Relaxed surfaces of Cs2TaAgTe4 (C2)

Miller indices refer to the conventional cell with roughly a = 8.3 Å, b = 13.3 Å, c = 6.5 Å, beta = 114.0°. A slab's termination, or an adsorbate's site, needn't be the most stable one. Unless it was free, the lattice is the bulk crystal's, which may come from another functional.

A (010) slab (2 Ag, 4 Cs, 2 Ta and 8 Te atoms), relaxed in r2SCAN+rVV10 with the first 6 atoms held:
16
Lattice="6.3934 0 0 3.2162 7.5449 0 0 0 26.7408" pbc="T T F"
Te 3.095 2.247 11.594
Te 6.515 5.298 11.594
Cs 0 0 11.881
Cs 4.805 3.772 14.86
Te 1.445 1.548 15.177
Te 8.165 5.997 15.177
Cs 3.197 0 8.328
Te 6.549 2.239 8.492
Te 3.06 5.306 8.492
Ta 1.608 3.772 10.045
Ag 4.805 3.772 10.024
Ta 0 0 16.742
Ag 3.197 0 16.685
Te 4.913 1.522 18.276
Te 4.696 6.023 18.276
Cs 1.608 3.772 18.445

A (100) slab (3 Ag, 6 Cs, 3 Ta and 12 Te atoms), relaxed in r2SCAN+rVV10:
24
Lattice="6.3934 0 0 0 13.3399 0 0 0 27.0205" pbc="T T F"
Te 1.518 11.903 8.213
Te 5.129 1.761 8.339
Ag 3.3 0.127 9.692
Ta 0.099 0.073 9.787
Cs 2.933 4.43 9.829
Cs 0.092 8.82 9.897
Te 4.957 11.869 11.287
Te 1.584 1.454 11.471
Te 6.185 5.114 11.914
Te 3.289 8.164 11.976
Cs 4.785 1.779 13.51
Ag 1.589 6.548 13.51
Ta 4.785 6.65 13.51
Cs 1.589 11.493 13.51
Te 6.282 8.164 15.044
Te 3.386 5.114 15.107
Te 1.594 1.454 15.549
Te 4.614 11.869 15.733
Cs 3.085 8.82 17.123
Ta 3.078 0.073 17.234
Cs 0.244 4.43 17.192
Ag 6.271 0.127 17.328
Te 4.441 1.761 18.681
Te 1.659 11.903 18.808

A (110) slab (2 Ag, 4 Cs, 2 Ta and 8 Te atoms), relaxed in r2SCAN+rVV10 with the first 5 atoms held:
16
Lattice="6.3934 0 0 1.6081 7.6629 0 0 0 27.6975" pbc="T T F"
Te 6.557 5.578 11.16
Te 1.487 0.613 12.66
Cs 3.197 4.207 12.94
Cs 6.393 7.42 14.757
Te 6.23 3.388 15.033
Cs 1.73 3.42 8.419
Te 3.023 7.11 8.429
Te 4.921 2.123 10.051
Ag 4.786 7.642 10.524
Ta 0.006 0.021 10.563
Te 3.268 6.044 16.454
Ta 4.771 4.006 17.136
Ag 1.561 3.952 17.155
Te 3.361 1.873 17.725
Te 6.209 4.648 19.227
Cs 0.176 0.508 19.253

A (130) slab (3 Ag, 6 Cs, 3 Ta and 12 Te atoms), relaxed in r2SCAN+rVV10 with the first 10 atoms held:
24
Lattice="6.3934 0 0 -1.5691 13.1366 0 0 0 28.2618" pbc="T T F"
Te 3.053 7.198 12.021
Te -0.082 12.618 12.41
Te 0.163 4.532 13.593
Cs 3.216 10.828 13.798
Ag 4.805 6.629 14.103
Ta 1.608 6.655 14.147
Cs 3.197 2.454 14.449
Te 0.121 8.747 14.692
Te 6.23 0.698 15.852
Te 3.095 6.118 16.241
Te 1.376 0.567 8.192
Te 3.334 11.038 9.754
Cs 1.746 3.927 10.078
Ag 3.165 0.033 10.247
Ta 6.371 0.009 10.303
Cs 0.055 9.191 10.709
Te 4.917 2.115 10.924
Te 1.768 11.166 17.379
Cs 0.055 4.103 17.563
Ag 1.565 0.121 17.97
Ta 4.767 0.157 17.985
Cs 4.96 9.354 18.201
Te 3.286 2.257 18.523
Te 4.641 12.75 20.069
